Relaxed structures from a DFT study of Ge on Ga's site next to interstitial H in GaN (P63mc)

They can include metastable forms and reference structures, such as a clean host or a free molecule. Learned potentials proposed many of the starting structures, and made any amorphous part.

A periodic cell (Ga77GeHN78, charge +1, net moment 1 μB), relaxed in HSE06:
157
Lattice="11.1438 -2.7574 5.1846 -1.592 -8.2721 10.3692 6.3679 -5.5148 -10.3692" pbc="T T T"
H 6.369 -5.577 -9.435
N 7.973 -6.444 -8.402
Ga 6.368 -7.371 -7.762
N 6.369 -7.357 -5.817
N 9.558 -7.354 -5.82
N 12.749 -7.353 -5.826
N 4.782 -4.592 -5.833
Ga 6.368 -9.197 -5.184
Ga 4.776 -6.436 -5.187
Ga 7.963 -6.436 -5.186
Ga 11.148 -6.434 -5.184
N 6.363 -9.196 -3.223
N 9.55 -9.192 -3.233
N 12.733 -9.193 -3.232
N 15.907 -9.201 -3.217
N 4.775 -6.433 -3.234
N 7.958 -6.435 -3.234
N 11.146 -6.435 -3.232
N 3.184 -3.677 -3.234
N 6.367 -3.678 -3.233
Ga 4.775 -10.12 -2.614
Ga 7.963 -10.109 -2.597
Ga 11.14 -10.112 -2.594
Ga 14.308 -10.124 -2.584
Ga 6.367 -7.352 -2.598
Ga 9.552 -7.353 -2.597
Ga 12.731 -7.356 -2.593
Ga 15.898 -7.359 -2.587
Ga 4.775 -4.596 -2.594
Ga 7.959 -4.598 -2.594
N 6.329 -12.824 -0.64
N 4.776 -10.185 -0.617
N 7.962 -10.108 -0.641
N 11.143 -10.112 -0.64
N 14.327 -10.113 -0.634
N 3.194 -7.369 -0.641
N 6.36 -7.367 -0.642
N 9.55 -7.353 -0.644
N 12.739 -7.355 -0.642
N 4.774 -4.596 -0.641
N 7.956 -4.6 -0.64
N 11.144 -4.597 -0.639
N 3.176 -1.827 -0.641
Ge 4.777 -11.968 -0.002
Ga 14.326 -11.952 -0.001
Ga 7.977 -11.931 0.002
Ga 11.142 -11.949 -0.004
Ga 6.384 -9.191 0.006
Ga 9.558 -9.187 -0.002
Ga 12.734 -9.193 0
Ga 4.776 -6.433 -0.001
Ga 7.959 -6.438 -0.004
Ga 11.144 -6.437 -0.008
Ga 14.327 -6.434 -0.001
Ga 3.183 -3.677 -0.003
Ga 6.366 -3.678 -0.003
Ga 9.549 -3.681 -0.008
Ga 1.58 -0.936 -0.003
N 4.776 -11.925 1.898
N 7.959 -11.947 1.949
N 11.145 -6.441 1.945
N 9.556 -14.707 1.953
N 14.331 -11.954 1.961
N 11.142 -11.95 1.95
N 3.181 -9.19 1.951
N 6.371 -9.189 1.951
N 9.552 -9.193 1.951
N 12.737 -9.195 1.953
N 1.592 -6.435 1.95
N 4.777 -6.436 1.952
N 7.962 -6.433 1.95
N 3.186 -3.68 1.951
N 6.369 -3.678 1.952
N 9.552 -3.674 1.954
Ga 6.391 -12.874 2.598
Ga 9.557 -12.87 2.591
Ga 12.732 -12.866 2.586
Ga 4.777 -10.073 2.597
Ga 7.965 -10.107 2.596
Ga 11.144 -10.11 2.59
Ga 14.329 -10.11 2.587
Ga 9.553 -7.354 2.588
Ga 12.737 -7.356 2.587
Ga 3.183 -7.346 2.592
Ga 6.372 -7.345 2.592
Ga 1.593 -4.598 2.59
Ga 4.778 -4.598 2.59
Ga 7.96 -4.596 2.586
Ga 11.145 -4.606 2.573
Ga 3.204 -1.851 2.599
Ga 6.371 -1.842 2.587
N 14.368 -15.581 4.544
N 6.363 -12.865 4.536
N 9.551 -12.869 4.543
N 12.734 -12.865 4.543
N 1.593 -10.111 4.545
N 4.777 -10.112 4.537
N 7.96 -10.112 4.545
N 11.145 -10.11 4.544
N 3.187 -7.354 4.544
N 9.55 -7.356 4.543
N 12.742 -7.361 4.542
N 6.371 -7.35 4.544
N 1.593 -4.595 4.546
N 4.78 -4.595 4.544
N 7.97 -4.583 4.544
N 11.146 -4.621 4.522
Ga 12.72 -14.689 5.187
Ga 14.312 -11.95 5.19
Ga 4.777 -11.946 5.189
Ga 7.96 -11.948 5.184
Ga 11.137 -11.944 5.183
Ga 3.183 -9.191 5.183
Ga 6.371 -9.189 5.183
Ga 9.552 -9.193 5.183
Ga 12.74 -9.198 5.181
Ga 11.146 -6.453 5.179
Ga 1.595 -6.434 5.178
Ga 4.778 -6.433 5.183
Ga 7.963 -6.432 5.182
Ga 3.187 -3.679 5.184
Ga 6.369 -3.678 5.185
Ga 9.566 -3.694 5.182
N 12.737 -14.705 7.134
N 7.958 -11.952 7.135
N 11.143 -11.95 7.136
N 3.184 -9.193 7.135
N 6.366 -9.194 7.135
N 9.551 -9.194 7.138
N 1.592 -6.434 7.138
N 4.775 -6.435 7.137
N 7.958 -6.437 7.136
N 11.144 -6.437 7.134
Ga -0.001 -7.349 7.739
Ga 9.55 -12.868 7.775
Ga 12.731 -12.864 7.78
Ga 1.594 -10.112 7.771
Ga 4.775 -10.112 7.775
Ga 7.958 -10.113 7.771
Ga 11.144 -10.111 7.772
Ga 3.186 -7.356 7.77
Ga 6.365 -7.357 7.774
Ga 9.55 -7.355 7.773
N 4.772 -10.111 9.729
N 7.956 -10.113 9.728
N 11.146 -10.111 9.728
N 3.172 -7.354 9.728
N 6.365 -7.354 9.73
N 9.551 -7.352 9.729
Ga 9.551 -9.193 10.348
Ga 11.143 -11.95 10.362
Ga 3.183 -9.192 10.369
Ga 6.364 -9.193 10.362
N 11.144 -11.946 12.323
N 6.369 -9.191 12.322
N 9.552 -9.192 12.31
Ga 7.962 -10.107 12.924

A periodic cell (Ga77GeHN78), relaxed in HSE06:
157
Lattice="11.1438 -2.7574 5.1846 -1.592 -8.2721 10.3692 6.3679 -5.5148 -10.3692" pbc="T T T"
N 7.962 -6.433 -8.406
Ga 6.392 -7.376 -7.73
N 6.382 -7.364 -5.788
N 9.56 -7.359 -5.83
N 12.762 -7.342 -5.829
N 4.772 -4.598 -5.819
Ga 6.368 -9.203 -5.179
Ga 4.775 -6.434 -5.188
Ga 7.971 -6.446 -5.171
Ga 11.147 -6.442 -5.195
N 6.356 -9.209 -3.224
N 9.546 -9.196 -3.233
N 12.738 -9.19 -3.223
N 4.771 -6.44 -3.228
N 7.955 -6.45 -3.226
N 11.135 -6.447 -3.241
N 3.179 -3.672 -3.229
N 6.358 -3.683 -3.25
N 15.922 -9.26 -3.1
Ga 4.767 -10.142 -2.599
Ga 7.955 -10.115 -2.594
Ga 11.14 -10.111 -2.595
Ga 6.359 -7.363 -2.596
Ga 9.546 -7.357 -2.592
Ga 15.92 -7.354 -2.614
Ga 4.77 -4.598 -2.6
Ga 7.948 -4.603 -2.627
Ga 14.307 -10.131 -2.544
Ga 12.706 -7.361 -2.542
N 7.94 -4.605 -0.682
N 11.163 -4.606 -0.678
N 6.348 -12.854 -0.636
N 4.777 -10.137 -0.634
N 7.958 -10.112 -0.638
N 11.138 -10.112 -0.639
N 14.313 -10.118 -0.602
N 3.186 -7.369 -0.64
N 6.364 -7.357 -0.64
N 9.549 -7.352 -0.638
N 12.72 -7.362 -0.6
N 4.771 -4.598 -0.644
N 3.17 -1.831 -0.638
Ga 7.963 -11.951 -0.003
Ga 11.146 -11.951 -0.009
Ga 14.326 -11.96 -0.003
Ga 6.367 -9.19 -0.003
Ga 9.55 -9.191 -0.002
Ga 12.725 -9.198 0.021
Ga 4.773 -6.436 -0.006
Ga 7.956 -6.43 -0.012
Ga 11.136 -6.428 0.007
Ga 14.328 -6.434 -0.003
Ga 3.183 -3.674 -0.006
Ga 6.366 -3.677 -0.021
Ga 1.579 -0.911 0.005
Ga 4.843 -11.911 0.155
N 9.552 -3.683 1.803
N 9.567 -14.712 1.947
N 11.16 -11.959 1.949
N 1.602 -6.433 1.937
N 4.779 -6.428 1.948
N 7.966 -6.416 1.946
N 3.191 -3.677 1.949
N 6.378 -3.671 1.941
N 7.975 -11.952 1.953
N 14.329 -11.966 1.954
N 3.186 -9.195 1.962
N 6.374 -9.178 1.953
N 9.555 -9.19 1.952
N 12.734 -9.193 1.969
N 11.138 -6.416 1.96
N 4.838 -11.915 2.087
Ga 6.402 -12.875 2.639
Ga 9.566 -12.873 2.583
Ga 12.747 -12.899 2.578
Ga 4.788 -10.079 2.637
Ga 7.962 -10.11 2.585
Ga 11.146 -10.117 2.587
Ga 14.328 -10.122 2.589
Ga 3.189 -7.35 2.585
Ga 6.376 -7.338 2.581
Ga 9.552 -7.347 2.584
Ga 12.733 -7.347 2.587
Ga 1.6 -4.6 2.584
Ga 4.786 -4.589 2.584
Ga 7.98 -4.57 2.572
Ga 11.121 -4.571 2.583
Ga 3.194 -1.84 2.585
Ga 6.397 -1.834 2.574
H 14.331 -15.625 4.203
N 9.561 -12.873 4.538
N 12.742 -12.896 4.542
N 7.962 -10.11 4.54
N 11.148 -10.113 4.538
N 12.738 -7.352 4.54
N 3.186 -7.344 4.54
N 6.37 -7.343 4.535
N 9.554 -7.347 4.537
N 1.595 -4.598 4.542
N 4.79 -4.585 4.541
N 7.983 -4.576 4.538
N 11.123 -4.58 4.547
N 6.383 -12.88 4.578
N 1.591 -10.094 4.579
N 4.774 -10.092 4.577
Ga 4.771 -11.952 5.167
Ga 7.972 -11.951 5.179
Ga 11.152 -11.95 5.167
Ga 14.329 -11.965 5.188
Ga 3.18 -9.176 5.197
Ga 6.372 -9.181 5.177
Ga 9.557 -9.187 5.165
Ga 12.743 -9.192 5.17
Ga 1.589 -6.435 5.177
Ga 4.776 -6.425 5.172
Ga 7.96 -6.425 5.165
Ga 11.151 -6.431 5.173
Ga 3.188 -3.68 5.18
Ga 6.383 -3.668 5.187
N 14.33 -15.624 5.26
Ga 12.672 -14.67 5.336
Ga 9.552 -3.751 5.337
N 7.964 -11.957 7.126
N 11.149 -11.944 7.117
N 3.169 -9.183 7.142
N 6.36 -9.188 7.124
N 9.558 -9.182 7.115
N 1.575 -6.438 7.136
N 4.763 -6.43 7.125
N 7.952 -6.43 7.116
N 11.16 -6.436 7.127
N 12.676 -14.674 7.268
Ga 9.565 -12.877 7.746
Ga 4.761 -10.118 7.742
Ga 7.962 -10.109 7.725
Ga 11.153 -10.109 7.741
Ga 6.362 -7.344 7.744
Ga 9.553 -7.337 7.742
Ga 12.728 -12.839 7.823
Ga 1.578 -10.105 7.775
Ga -0.029 -7.345 7.767
Ga 3.175 -7.349 7.773
N 4.754 -10.122 9.687
N 7.96 -10.109 9.665
N 11.16 -10.118 9.688
N 3.183 -7.354 9.727
N 6.366 -7.335 9.689
N 9.552 -7.331 9.689
Ga 7.959 -11.968 10.25
Ga 6.347 -9.184 10.251
Ga 9.567 -9.18 10.254
Ga 11.135 -11.94 10.367
Ga 3.182 -9.195 10.358
N 6.36 -9.189 12.173
N 9.558 -9.188 12.177
N 11.127 -11.939 12.324
Ge 7.958 -10.111 12.797
